Relaxed surfaces of Bi5Ti2O12 (C2/m)

Miller indices refer to the conventional cell with roughly a = 12.7 Å, b = 6.1 Å, c = 7.4 Å, beta = 107.2°. A slab's termination, or an adsorbate's site, needn't be the most stable one. Unless it was free, the lattice is the bulk crystal's, which may come from another functional.

A (001) slab (10 Bi, 24 O and 4 Ti atoms), relaxed in RPBE with the first 19 atoms held:
38
Lattice="6.1517 0 0 -3.0758 6.4345 0 0 0 27.7302" pbc="T T F"
Bi 3.076 2.788 11.131
O -1.582 4.742 11.681
O 1.582 4.742 11.681
Bi 0 0 12.191
O 1.494 1.692 12.702
O 4.658 1.692 12.702
Bi 0 3.647 13.252
O 0 5.728 14.478
O 3.076 5.73 14.519
Bi 3.076 1.665 14.572
O -1.427 3.46 15.149
O 1.427 3.46 15.149
Ti -1.614 5.319 15.756
Ti 1.614 5.319 15.756
O 1.649 0.744 16.362
O 4.502 0.744 16.362
Bi 0 2.539 16.939
O 0 4.91 17.033
O 3.076 4.909 16.993
O 3.076 1.434 7.525
O 0 1.396 7.568
Bi 3.076 3.981 7.745
O -1.537 5.556 8.299
O 1.537 5.556 8.299
Ti 1.51 1.014 8.589
Ti 4.642 1.014 8.589
O 1.702 3.011 9.259
O 4.45 3.011 9.259
Bi 0 4.775 9.809
O 3.076 0.661 10.013
O 0 0.804 10.105
Bi 3.076 0.58 18.336
O 1.429 2.392 18.925
O 4.723 2.392 18.925
Bi 3.076 4.489 19.199
O -1.717 6.103 19.742
O 1.717 6.103 19.742
Bi 0 1.405 20.268

A (001) slab (10 Bi, 24 O and 4 Ti atoms), relaxed in RPBE with the first 28 atoms held:
38
Lattice="6.1517 0 0 -3.0758 6.4345 0 0 0 27.7302" pbc="T T F"
O 0 1.396 6.318
O 3.076 1.434 6.275
Bi 3.076 3.981 6.495
O -1.537 5.556 7.049
O 1.537 5.556 7.049
Ti 1.51 1.014 7.339
Ti 4.642 1.014 7.339
O 1.702 3.011 8.009
O 4.45 3.011 8.009
Bi 0 4.775 8.559
O 3.076 0.661 8.763
O 0 0.804 8.855
Bi 3.076 2.788 9.881
O -1.582 4.742 10.431
O 1.582 4.742 10.431
Bi 0 0 10.941
O 1.494 1.692 11.452
O 4.658 1.692 11.452
Bi 0 3.647 12.002
O 0 5.728 13.228
Bi 3.076 1.665 13.322
O 3.076 5.73 13.269
O -1.427 3.46 13.899
O 1.427 3.46 13.899
Ti -1.614 5.319 14.506
Ti 1.614 5.319 14.506
O 1.649 0.744 15.112
O 4.502 0.744 15.112
Bi 0 2.436 15.678
O 0 4.906 15.803
O 3.076 4.885 15.8
Bi 3.076 0.504 17.124
O 1.419 2.317 17.677
O 4.732 2.317 17.677
Bi 3.076 4.429 17.97
O -1.714 6.043 18.521
O 1.714 6.043 18.521
Bi 0 1.355 19.035

A (001) slab with N added as an adsorbate (10 Bi, 1 N, 24 O and 4 Ti atoms), relaxed in RPBE with the first 26 atoms held:
39
Lattice="6.1517 0 0 -3.0758 6.4345 0 0 0 27.7302" pbc="T T F"
Bi 0 1.405 6.212
O -1.717 6.103 6.739
O 1.717 6.103 6.739
Bi 3.076 4.489 7.281
O 1.429 2.392 7.555
O 4.723 2.392 7.555
Bi 3.076 0.58 8.145
O 0 4.91 9.447
Bi 0 2.539 9.541
O 3.076 4.909 9.488
O 1.649 0.744 10.118
O 4.502 0.744 10.118
Ti -1.614 5.319 10.725
Ti 1.614 5.319 10.725
O -1.427 3.46 11.331
O 1.427 3.46 11.331
Bi 3.076 1.665 11.908
O 0 5.728 12.002
O 3.076 5.73 11.961
Bi 0 3.647 13.228
O 1.494 1.692 13.778
O 4.658 1.692 13.778
Bi 0 0 14.289
O -1.582 4.742 14.799
O 1.582 4.742 14.799
Bi 3.076 2.788 15.349
Bi 0.197 4.877 16.628
O 3.758 0.579 16.83
O 0.487 1.159 17.122
O 2.095 4.162 17.559
O -1.405 3.117 17.757
Ti 4.98 1.347 18.03
Ti 1.515 0.811 18.694
O -1.118 5.525 18.763
Bi 3.329 3.98 19.218
O 2.994 1.767 19.307
O -0.134 0.892 19.56
N 4.725 2.419 22.657
O 4.733 1.29 22.915

A (001) slab with N added as an adsorbate (10 Bi, 1 N, 24 O and 4 Ti atoms), relaxed in RPBE with the first 26 atoms held:
39
Lattice="6.1517 0 0 -3.0758 6.4345 0 0 0 27.7302" pbc="T T F"
Bi 0 1.405 6.212
O -1.717 6.103 6.739
O 1.717 6.103 6.739
Bi 3.076 4.489 7.281
O 1.429 2.392 7.555
O 4.723 2.392 7.555
Bi 3.076 0.58 8.145
O 0 4.91 9.447
Bi 0 2.539 9.541
O 3.076 4.909 9.488
O 1.649 0.744 10.118
O 4.502 0.744 10.118
Ti -1.614 5.319 10.725
Ti 1.614 5.319 10.725
O -1.427 3.46 11.331
O 1.427 3.46 11.331
Bi 3.076 1.665 11.908
O 0 5.728 12.002
O 3.076 5.73 11.961
Bi 0 3.647 13.228
O 1.494 1.692 13.778
O 4.658 1.692 13.778
Bi 0 0 14.289
O -1.582 4.742 14.799
O 1.582 4.742 14.799
Bi 3.076 2.788 15.349
O 0 1.003 16.617
Bi 0 4.83 16.681
O 3.076 0.721 16.767
O 1.749 2.999 17.621
O 4.402 2.999 17.621
Ti 1.365 1.138 17.899
Ti 4.787 1.138 17.899
O -1.553 5.651 18.284
O 1.553 5.651 18.284
Bi 3.076 4.255 18.946
O 0 1.349 19.15
N 3.076 1.144 19.707
O 3.076 0.858 20.846

A (001) slab with N added as an adsorbate (10 Bi, 1 N, 24 O and 4 Ti atoms), relaxed in RPBE with the first 26 atoms held:
39
Lattice="6.1517 0 0 -3.0758 6.4345 0 0 0 27.7302" pbc="T T F"
Bi 0 1.405 6.212
O -1.717 6.103 6.739
O 1.717 6.103 6.739
Bi 3.076 4.489 7.281
O 1.429 2.392 7.555
O 4.723 2.392 7.555
Bi 3.076 0.58 8.145
O 0 4.91 9.447
Bi 0 2.539 9.541
O 3.076 4.909 9.488
O 1.649 0.744 10.118
O 4.502 0.744 10.118
Ti -1.614 5.319 10.725
Ti 1.614 5.319 10.725
O -1.427 3.46 11.331
O 1.427 3.46 11.331
Bi 3.076 1.665 11.908
O 0 5.728 12.002
O 3.076 5.73 11.961
Bi 0 3.647 13.228
O 1.494 1.692 13.778
O 4.658 1.692 13.778
Bi 0 0 14.289
O -1.582 4.742 14.799
O 1.582 4.742 14.799
Bi 3.076 2.788 15.349
O 3.076 0.661 16.667
Bi 0 4.595 16.67
O 0 1.074 17.034
O 1.65 3.094 17.535
O 4.502 3.094 17.535
Ti 1.666 0.996 17.932
Ti 4.486 0.996 17.932
O -1.611 5.724 18.504
O 1.611 5.724 18.504
Bi 3.076 4.045 18.958
O 3.076 1.503 19.158
O 0 1.647 21.612
N 0 0.791 22.395

A (001) slab with N added as an adsorbate (10 Bi, 1 N, 24 O and 4 Ti atoms), relaxed in RPBE with the first 28 atoms held:
39
Lattice="6.1517 0 0 -3.0758 6.4345 0 0 0 27.7302" pbc="T T F"
O 0 1.396 6.318
O 3.076 1.434 6.275
Bi 3.076 3.981 6.495
O -1.537 5.556 7.049
O 1.537 5.556 7.049
Ti 1.51 1.014 7.339
Ti 4.642 1.014 7.339
O 1.702 3.011 8.009
O 4.45 3.011 8.009
Bi 0 4.775 8.559
O 3.076 0.661 8.763
O 0 0.804 8.855
Bi 3.076 2.788 9.881
O -1.582 4.742 10.431
O 1.582 4.742 10.431
Bi 0 0 10.941
O 1.494 1.692 11.452
O 4.658 1.692 11.452
Bi 0 3.647 12.002
O 0 5.728 13.228
Bi 3.076 1.665 13.322
O 3.076 5.73 13.269
O -1.427 3.46 13.899
O 1.427 3.46 13.899
Ti -1.614 5.319 14.506
Ti 1.614 5.319 14.506
O 1.649 0.744 15.112
O 4.502 0.744 15.112
Bi -0.01 2.465 15.563
O -0.055 4.911 15.828
O 3.058 4.904 15.808
Bi 3.013 0.539 16.988
O 1.742 2.558 17.55
O 4.925 2.121 17.743
Bi 3.243 4.39 17.948
O -1.963 6.406 18.356
Bi 0.346 1.822 19.091
N 1.35 5.202 19.283
O 1.596 6.197 19.978

A (001) slab with N added as an adsorbate (10 Bi, 1 N, 24 O and 4 Ti atoms), relaxed in RPBE with the first 26 atoms held:
39
Lattice="6.1517 0 0 -3.0758 6.4345 0 0 0 27.7302" pbc="T T F"
Bi 0 1.405 6.212
O -1.717 6.103 6.739
O 1.717 6.103 6.739
Bi 3.076 4.489 7.281
O 1.429 2.392 7.555
O 4.723 2.392 7.555
Bi 3.076 0.58 8.145
O 0 4.91 9.447
Bi 0 2.539 9.541
O 3.076 4.909 9.488
O 1.649 0.744 10.118
O 4.502 0.744 10.118
Ti -1.614 5.319 10.725
Ti 1.614 5.319 10.725
O -1.427 3.46 11.331
O 1.427 3.46 11.331
Bi 3.076 1.665 11.908
O 0 5.728 12.002
O 3.076 5.73 11.961
Bi 0 3.647 13.228
O 1.494 1.692 13.778
O 4.658 1.692 13.778
Bi 0 0 14.289
O -1.582 4.742 14.799
O 1.582 4.742 14.799
Bi 3.076 2.788 15.349
O 3.076 0.669 16.632
Bi 0 4.636 16.686
O 0 0.979 16.83
O 1.649 3.064 17.445
O 4.502 3.064 17.445
Ti 1.614 0.97 17.906
Ti 4.538 0.97 17.906
O -1.588 5.654 18.406
O 1.588 5.654 18.406
Bi 3.076 3.954 18.897
O 3.076 1.503 19.11
N 0 1.469 19.543
O 0 1.794 20.675

A (001) slab with N added as an adsorbate (10 Bi, 1 N, 24 O and 4 Ti atoms), relaxed in RPBE with the first 28 atoms held:
39
Lattice="6.1517 0 0 -3.0758 6.4345 0 0 0 27.7302" pbc="T T F"
O 0 1.396 6.318
O 3.076 1.434 6.275
Bi 3.076 3.981 6.495
O -1.537 5.556 7.049
O 1.537 5.556 7.049
Ti 1.51 1.014 7.339
Ti 4.642 1.014 7.339
O 1.702 3.011 8.009
O 4.45 3.011 8.009
Bi 0 4.775 8.559
O 3.076 0.661 8.763
O 0 0.804 8.855
Bi 3.076 2.788 9.881
O -1.582 4.742 10.431
O 1.582 4.742 10.431
Bi 0 0 10.941
O 1.494 1.692 11.452
O 4.658 1.692 11.452
Bi 0 3.647 12.002
O 0 5.728 13.228
Bi 3.076 1.665 13.322
O 3.076 5.73 13.269
O -1.427 3.46 13.899
O 1.427 3.46 13.899
Ti -1.614 5.319 14.506
Ti 1.614 5.319 14.506
O 1.649 0.744 15.112
O 4.502 0.744 15.112
Bi 0.015 2.364 15.541
O -0.015 4.927 15.847
O 3.054 4.94 15.803
Bi 2.91 0.399 17.107
O 4.502 2.73 17.595
O 1.233 2.088 17.709
Bi 2.86 4.552 18.038
O -1.631 5.816 18.499
O 1.793 6.377 18.636
N 4.672 2.769 18.873
Bi 0.258 1.27 19.408

A (11-1) slab (15 Bi, 36 O and 6 Ti atoms, net moment 1 μB), relaxed in r2SCAN with the first 19 atoms held:
57
Lattice="7.009 0 0 2.4012 8.3093 0 0 0 27.1264" pbc="T T F"
Bi 6.624 7.45 11.938
O 3.553 1.442 12.133
O 3.767 4.701 12.085
O 8.055 5.494 12.16
Ti 2.773 6.343 12.362
O 8.734 8.079 12.736
Bi 1.17 1.256 12.829
O 6.498 3.051 12.773
O 4.347 7.365 12.834
Bi 4.392 2.964 13.563
Bi 7.614 4.671 14.298
O 6.838 6.872 14.292
O 2.286 2.876 14.354
O 2.451 6.158 14.391
Ti 8.412 7.894 14.764
O 0.729 0.433 14.967
O 5.016 1.226 15.042
O 5.231 4.486 14.994
Bi 4.561 6.787 15.188
O 3.74 2.607 7.538
Bi 2.154 4.632 7.464
O 6.42 1.727 7.829
O 8.598 6.669 7.834
O 6.853 4.463 7.876
Ti 5.406 3.192 8.018
O 4.253 5.199 8.184
Bi 6.124 6.663 8.192
O 4.45 8.29 8.488
Bi 6.951 0.027 9.025
O 2.324 4.087 9.536
Bi 3.099 1.625 9.557
O 7.13 8.227 9.694
O 5.067 3.249 9.873
Ti 3.987 5.019 10.121
O 5.745 5.87 10.206
O 0.82 1.599 10.483
O 3.021 6.604 10.513
Bi 7.163 3.823 10.699
Bi 1.621 2.104 16.428
O 7.964 4.329 16.643
O 8.164 7.633 16.613
O 3.038 0.057 16.92
Ti 4.796 0.909 17.005
O 3.717 2.679 17.254
O 4.055 6.01 17.432
O 6.46 1.84 17.591
Bi 5.685 4.302 17.569
Bi 1.833 5.9 18.101
O 6.735 5.947 18.638
O 4.531 0.728 18.943
Bi 5.061 7.574 18.934
Ti 3.377 2.736 19.108
O 1.931 1.465 19.25
O 2.364 4.2 19.298
O 2.587 7.568 19.293
O 5.044 3.321 19.589
Bi 6.63 1.296 19.663

A (001) slab (10 Bi, 24 O and 4 Ti atoms), relaxed in r2SCAN with the first 16 atoms held:
38
Lattice="6.0569 0 0 -3.0284 6.3209 0 0 0 27.4615" pbc="T T F"
O -1.408 3.387 11.273
O 1.408 3.387 11.273
Ti -1.585 5.217 11.876
Ti 1.585 5.217 11.876
O 1.621 0.726 12.478
O 4.436 0.726 12.478
Bi 0 2.475 13.036
O 0 4.815 13.132
O 3.028 4.806 13.104
Bi 3.028 0.541 14.33
O 1.563 2.481 14.863
O 4.494 2.481 14.863
Bi 3.028 4.114 15.366
O -1.563 5.746 15.868
O 1.563 5.746 15.868
Bi 0 1.365 16.401
Bi 3.028 2.784 7.43
O -1.701 4.484 7.98
O 1.701 4.484 7.98
Bi 3.028 6.114 8.471
O 1.644 1.816 8.77
O 4.412 1.816 8.77
Bi 0 3.612 9.308
O 0 5.617 10.597
O 3.028 5.663 10.596
Bi 3.028 1.733 10.718
O 3.028 3.319 17.359
O 0 3.468 17.481
Bi 0 5.767 17.701
O 1.334 1.168 18.239
O 4.723 1.168 18.239
Ti 1.529 3.106 18.877
Ti 4.528 3.106 18.877
O -1.534 4.991 19.146
O 1.534 4.991 19.146
Bi 0 0.179 19.741
O 0 2.734 19.941
O 3.028 2.734 19.878

A (100) slab (10 Bi, 24 O and 4 Ti atoms, net moment 1.2 μB), relaxed in r2SCAN with the first 12 atoms held:
38
Lattice="6.0569 0 0 0 7.3206 0 0 0 25.3434" pbc="T T F"
O 1.563 5.428 11.367
O 4.494 5.428 11.367
O 1.408 1.732 11.585
O 4.649 1.732 11.585
Bi 0 3.688 11.923
Bi 0 7.231 11.967
Bi 3.028 1.727 13.42
Bi 3.028 5.504 13.377
O 1.621 3.683 13.758
O 4.436 3.683 13.758
O 1.466 7.307 13.977
O 4.591 7.307 13.977
Bi 0 3.547 7.519
Bi 0 6.985 7.624
O 1.377 1.814 7.791
O 4.68 1.814 7.791
O 1.407 5.387 8.116
O 4.65 5.387 8.116
O 0 0.385 9.63
O 3.028 0.456 9.627
Ti 1.627 1.758 9.616
Ti 4.43 1.758 9.616
O 0 3.117 9.639
O 3.028 3.059 9.71
Bi 3.028 5.402 9.657
O 0 2.356 15.634
Bi 0 0.012 15.687
O 3.028 2.297 15.704
Ti 1.402 3.656 15.728
Ti 4.655 3.656 15.728
O 0 4.958 15.716
O 3.028 5.03 15.713
O 1.621 0.028 17.227
O 4.436 0.028 17.227
O 1.651 3.6 17.552
O 4.406 3.6 17.552
Bi 3.028 5.75 17.719
Bi 3.028 1.867 17.825

A (11-2) slab (20 Bi, 48 O and 8 Ti atoms, net moment 3.3 μB), relaxed in r2SCAN with the first 36 atoms held:
76
Lattice="7.009 0 0 -0.2159 12.1711 0 0 0 26.3133" pbc="T T F"
O 0.729 2.66 10.712
O 4.437 0.673 10.792
Ti 6.011 1.798 10.844
O 0.936 7 10.839
O 3.881 8.733 10.825
O 0.05 0.049 11.153
Bi 1.606 4.796 11.527
Bi 5.562 7.091 11.554
Bi 1.775 8.95 11.59
Bi 4.997 10.808 11.627
Bi 2.16 0.932 11.654
O 3.716 5.679 12.028
Ti 4.764 3.93 12.337
O 2.614 10.899 12.342
O 6.338 5.055 12.388
O 6.678 9.166 12.356
O 3.037 3.068 12.469
O 5.758 2.305 12.698
O 2.399 7.898 13.615
O 5.121 7.135 13.845
O 1.82 5.148 13.925
O 1.48 1.037 13.958
Ti 3.394 6.273 13.977
O 5.328 11.475 13.972
O 4.441 4.524 14.285
Bi 6.383 1.253 14.723
Bi 5.998 9.271 14.659
Bi 2.945 11.566 14.686
Bi 2.595 3.112 14.76
Bi 6.552 5.407 14.787
O 1.099 10.154 15.161
O 4.277 1.47 15.488
O 0.213 3.203 15.474
Ti 2.147 8.405 15.469
O 3.72 9.53 15.521
O 0.419 7.543 15.601
O 0.452 11.109 7.52
O -0.041 8.339 7.622
O 3.118 10.286 7.688
O 3.699 2.484 8.003
O 6.625 4.172 8.026
Ti 1.372 9.501 8.008
O 2.422 7.888 8.367
Bi 4.045 0.349 8.472
Bi 1.232 2.797 8.491
Bi 4.434 8.783 8.547
Bi 4.572 4.373 8.582
Bi 0.637 6.49 8.562
O 6.327 1.221 8.949
Ti 0.076 11.719 9.151
O 2.288 4.562 9.344
O 2.022 0.524 9.358
O 5.44 6.35 9.414
O 5.353 10.763 9.382
O 1.04 10.005 9.756
O 5.01 3.445 10.479
O 3.148 6.758 15.834
O 0.109 0.198 16.558
O 2.717 3.853 16.899
O 2.588 11.611 16.931
O 5.87 5.641 16.97
O 6.135 9.679 16.956
Ti 0.857 10.655 17.162
O 1.83 8.982 17.364
Bi 3.585 5.83 17.732
Bi 3.724 1.42 17.766
Bi 0.512 3.713 17.751
Bi -0.083 7.406 17.822
Bi 4.113 9.854 17.841
O 5.735 2.315 17.946
Ti 6.786 0.702 18.306
O 1.532 6.031 18.287
O 4.459 7.719 18.31
O 4.824 12.088 18.626
O 1.189 1.864 18.692
O 0.481 11.265 18.793

A (31-2) slab (20 Bi, 48 O and 8 Ti atoms), relaxed in r2SCAN with the first 28 atoms held:
76
Lattice="8.6493 0 0 0.1749 11.0664 0 0 0 26.4471" pbc="T T F"
Ti 7.973 3.168 11.162
O 6.596 1.659 11.44
O 3.398 0.958 11.718
O 7.689 6.733 11.718
Bi 4.241 9.878 11.828
O 0.619 1.956 11.937
O 4.91 7.731 11.937
O 1.712 7.031 12.216
Ti 0.335 5.522 12.493
O 7.683 4.122 12.825
Bi 7.786 0.303 12.934
Bi 3.652 5.831 12.864
O 8.675 9.029 13.016
O 4.492 3.507 13.159
O 5.937 10.122 13.289
O 1.753 4.6 13.431
Bi 2.468 2.259 13.514
Bi 6.776 7.797 13.583
O 2.745 9.506 13.622
Ti 1.445 8.107 13.954
O 8.717 6.598 14.232
O 0.986 0.606 14.51
O 5.518 5.897 14.51
Bi 6.187 3.751 14.619
O 6.856 1.604 14.729
O 2.739 6.895 14.729
O 3.658 0.904 15.007
Ti 2.455 10.461 15.285
Bi 3.801 1.322 7.61
O 4.605 10.338 7.675
O 1.975 0.277 8.125
O 7.312 10.719 8.117
Bi 2.847 9.02 8.172
Ti 6.097 9.441 8.707
O 5.473 1.731 8.915
O 4.65 8.073 8.87
Bi 2.027 5.068 9.227
O 1.655 7.128 9.189
O 7.232 8.034 9.21
O 2.792 2.417 9.34
Ti 6.994 0.803 9.519
O 8.43 2.081 9.481
Bi 1.558 0.887 10.14
Bi 5.816 6.591 10.201
O 2.468 9.755 10.153
O 5.985 10.353 10.246
O 6.592 4.1 10.354
O 3.681 5.163 10.474
O 8.672 10.803 10.603
Bi 0.454 8.338 10.655
O 0.687 4.613 10.815
Bi 4.767 2.902 10.866
O 1.092 9.016 15.632
Bi 5.661 10.726 15.581
O 1.756 2.826 15.844
Bi 1.325 5.29 15.792
O 6.747 8.466 15.973
O 3.837 9.529 16.093
O 4.444 3.276 16.201
Bi 4.613 7.038 16.246
Bi 0.046 1.676 16.307
O 7.961 3.874 16.294
Ti 3.26 1.759 16.928
O 1.824 0.481 16.966
O 7.461 0.145 17.108
O 3.196 5.594 17.237
Bi 8.401 8.561 17.22
O 0.124 6.501 17.258
O 4.78 0.831 17.532
O 5.779 5.555 17.577
Ti 4.331 4.188 17.74
O 8.279 2.285 18.322
O 3.117 2.91 18.33
Bi 7.581 4.609 18.275
Bi 6.453 1.24 18.837
O 5.824 3.291 18.772

A (221) slab (25 Bi, 60 O and 10 Ti atoms, net moment 0.9 μB), relaxed in r2SCAN with the first 40 atoms held:
95
Lattice="7.009 0 0 -1.3644 15.7857 0 0 0 28.5674" pbc="T T F"
O 2.572 5.34 11.727
O 5.063 3.828 12.01
O 4.289 11.631 12.18
O -0.05 5.776 12.301
O -0.74 13.646 12.285
Bi 2.786 3.005 12.375
Bi 3.848 9.363 12.509
O 1.466 8.666 12.688
O 2.106 0.732 12.766
Ti -0.993 11.869 13.019
Bi 0 0 13.076
Ti 6.637 3.917 13.133
O 3.538 15.054 13.387
O 4.179 7.12 13.464
Bi 1.796 6.423 13.643
Bi 2.858 12.781 13.778
O 6.384 2.14 13.868
O 5.694 10.01 13.851
O 1.355 4.155 13.972
O 0.581 11.958 14.142
O 3.073 10.445 14.426
O 3.663 2.463 14.596
O 5.643 4.478 14.7
O 4.969 12.394 14.716
Bi 0.795 9.622 14.79
Bi 3.222 0.195 14.925
O -0.525 15.284 15.104
O 0.115 7.35 15.181
Ti 5.39 2.701 15.435
Bi 5.018 6.618 15.491
Ti 4.646 10.534 15.548
O 2.912 5.886 15.802
O 2.188 13.738 15.879
Bi -0.194 13.04 16.058
Bi 2.232 3.613 16.193
O 5.068 0.842 16.266
O 4.394 8.758 16.283
O -0.635 10.773 16.387
O -0.045 2.79 16.557
O 2.446 1.277 16.841
O 0.361 13.892 7.143
O 3.11 0.492 7.719
Bi -0.312 11.92 7.813
Ti 1.597 14.65 8.24
O 4.459 10.88 8.329
Bi 2.831 2.633 8.367
O 5.011 2.819 8.407
O 0.688 1.831 8.792
O -0.09 9.704 8.835
O 3.332 14.225 8.826
Bi 5.52 15.507 8.849
Bi 4.877 8.95 8.909
O 2.083 4.63 9.208
O 1.288 12.308 9.191
O 5.772 12.992 9.455
O 6.367 4.956 9.827
Bi 6.276 2.823 9.939
Bi 3.571 12.212 9.873
O 0.511 14.937 9.869
O 1.122 7.278 10.004
O 3.239 2.025 10.383
Ti 1.16 5.494 10.397
O 2.763 9.754 10.353
O 6.023 0.699 10.586
Bi 0.768 9.195 10.713
Ti 0.351 13.026 10.758
O 5.607 8.734 10.938
Bi 2.281 15.734 11.281
Bi 4.941 5.959 11.416
O 0.615 3.21 11.524
O 0.067 11.236 11.491
O 1.952 13.404 11.546
Bi 0.141 0.303 17.13
O 4.403 3.32 17.073
O 1.642 9.301 17.075
O 3.814 11.078 17.162
O 5.114 14.063 17.331
Bi 1.227 6.721 17.388
O 5.764 6.11 17.652
Ti 4.11 1.144 17.883
Ti 3.517 9.4 17.909
Bi 3.022 13.324 17.852
O 1.285 4.626 18.001
O 0.948 12.36 17.982
Bi 6.19 3.799 18.35
Bi 0.353 10.401 18.423
O 2.393 15.321 18.472
O 3.083 7.426 18.585
O 5.579 1.651 18.84
O 5.108 9.059 18.896
O 2.449 9.836 19.52
Bi 5.276 7.123 19.628
O 0.503 7.492 19.715
Ti 2.238 8.082 20.14
O 3.396 7.553 21.281

A (31-3) slab (25 Bi, 60 O and 10 Ti atoms, net moment 2.3 μB), relaxed in r2SCAN with the first 30 atoms held:
95
Lattice="11.0678 0 0 -5.1086 11.0492 0 0 0 25.7711" pbc="T T F"
Ti 5.542 1.818 11.221
Bi 8.77 4.19 11.657
O 1.519 4.375 11.72
O -1.712 8.752 11.721
O 2.04 1.598 11.819
O 6.441 3.442 11.767
Bi 7.22 8.045 11.793
O 6.961 0.665 11.866
Bi -0.29 0.85 11.929
O 5.084 7.337 11.865
Ti 2.939 3.222 12.365
O 4.13 4.689 12.783
O -0.961 5.739 12.796
O -4.119 10.05 12.779
Bi -1.808 10.972 12.843
Bi 0.208 7.799 12.928
O 4.47 1.982 12.975
O -0.621 3.033 12.988
O 2.519 8.721 12.992
Ti 0.57 4.5 13.406
Bi 3.798 6.871 13.842
O 9.492 0.385 13.907
O 7.615 7.056 13.906
O 8.135 4.279 14.004
O 1.469 6.124 13.952
O 0.112 10.019 14.05
Bi 2.248 10.726 13.978
O 1.989 3.347 14.051
Bi 5.806 3.532 14.114
Ti -2.033 5.903 14.55
O 6.338 10.086 7.483
Bi 4.599 6.79 7.623
Bi 6.008 2.736 7.695
O 6.659 7.311 7.703
O 3.993 1.969 7.989
O 8.088 3.407 8.087
O 5.75 4.79 8.304
Ti -3.513 8.962 8.334
Bi 8.134 5.696 8.418
O 8.935 0.475 8.464
O -1.972 7.868 8.645
O 4.226 8.674 8.607
Bi -1.039 2.548 8.665
O -2.247 10.433 8.73
Ti 5.208 10.317 8.89
O 1.46 3.152 9.076
Bi 2.634 1.477 9.447
O 3.547 6.201 9.402
O 6.413 1.698 9.539
O 0.397 0.729 9.675
O -0.967 4.661 9.72
Bi 1.135 5.252 9.742
Bi -0.655 9.277 9.76
O 1.837 9.932 9.751
O 6.64 9.082 9.857
Ti 7.851 0.393 10.091
O 7.483 5.894 10.435
O 9.173 2.101 10.591
Bi 3.148 8.297 10.624
O 4.247 0.384 10.75
O 3.959 3.035 10.656
Bi 5.197 5.15 10.706
O 0.969 7.209 10.783
O 4.246 10.398 10.779
O 2.668 0.445 14.966
O -0.782 7.441 14.952
O 5.165 8.396 14.989
Bi 9.498 2.541 15.106
O -0.426 4.658 15.137
Bi -4.759 10.39 15.067
O 6.999 1.651 15.174
O 5.431 5.608 15.231
Ti 6.805 7.224 15.742
O 2.631 9.576 15.93
O 0.289 1.769 16.049
Bi 2.334 2.364 15.951
O 4.504 3.1 16.011
O -3.432 8.848 16.013
Bi -1.059 9.452 15.998
O 8.177 6.076 16.183
Bi 0.956 6.191 16.241
O 3.157 6.836 16.174
O 2.21 4.419 16.798
Ti 4.266 8.472 16.855
Bi 4.327 5.149 17.024
O 0.385 10.98 17.028
O 5.07 10.221 17.078
Bi 6.489 1.776 17.257
O 8.772 2.125 17.287
O 5.613 7.31 17.306
O 0.401 8.377 17.342
Ti 1.745 9.61 17.517
O 3.139 8.619 18.282
O 7.546 0.151 18.528
Bi 9.584 0.632 18.454

A (310) slab (20 Bi, 48 O and 8 Ti atoms), relaxed in r2SCAN with the first 36 atoms held:
76
Lattice="7.3206 0 0 1.906 10.9025 0 0 0 29.7474" pbc="T T F"
O 7.307 0.277 12.085
O 3.683 0.286 12.353
Ti 3.66 3.845 12.402
O 3.638 7.463 12.49
O 7.334 7.213 12.586
Bi 1.816 8.847 12.95
Bi 5.594 8.823 12.987
O 2.365 5.035 13.218
Bi 7.321 5.047 13.2
O 4.955 5.059 13.181
Bi 5.504 1.248 13.449
Bi 1.727 1.272 13.413
O 7.307 2.881 13.813
O 3.683 2.632 13.909
Ti 3.66 6.25 13.997
O 3.638 9.809 14.046
O 7.334 9.818 14.314
O 2.341 7.568 14.878
O 4.979 7.574 14.87
O 7.307 5.324 15.434
O 3.683 5.333 15.701
Ti 3.66 8.892 15.75
O 1.732 1.608 15.838
O 5.428 1.358 15.934
Bi 3.688 2.968 16.335
Bi 7.231 2.992 16.298
O 4.955 10.107 16.53
Bi 7.321 10.095 16.548
O 2.365 10.083 16.566
Bi 1.727 6.319 16.761
Bi 5.504 6.295 16.797
O 7.307 7.929 17.161
Ti 1.754 0.395 17.346
O 3.683 7.679 17.257
O 1.732 3.954 17.394
O 5.428 3.962 17.662
O 6.944 8.674 8.418
O 4.047 8.702 8.522
O 1.84 6.061 9.031
O 3.822 2.536 9.201
Ti 5.511 9.526 9.188
O 7.149 2.139 9.458
Bi 1.891 3.819 9.704
O 2.364 0.2 9.808
Bi 5.663 3.591 9.76
Bi 7.432 7.158 9.831
O 4.985 0.097 9.918
Bi 7.238 0.063 9.871
Bi 3.497 7.167 9.969
Ti 3.657 1.176 10.555
O 1.748 8.352 10.58
O 3.571 4.75 10.739
O 5.571 8.575 10.724
O 7.438 4.568 11.167
O 2.352 2.57 11.561
O 5.066 2.644 11.587
O 0.348 1.596 18.161
O 3.063 1.669 18.186
O 7.203 10.574 18.581
O 1.75 6.567 19.024
O 3.75 10.392 19.009
Ti 1.758 3.063 19.193
O 5.573 6.79 19.168
O 7.75 4.142 19.83
Bi 3.824 7.975 19.779
O 3.051 4.04 19.939
Bi 5.497 4.177 19.877
Bi 7.209 7.984 19.916
Bi 3.524 0.42 20.044
Bi 7.072 0.648 19.988
O 5.587 2.1 20.29
O 1.593 1.703 20.546
Ti 1.809 5.616 20.56
O 5.481 9.081 20.716
O 3.274 6.44 21.226
O 7.698 6.468 21.329
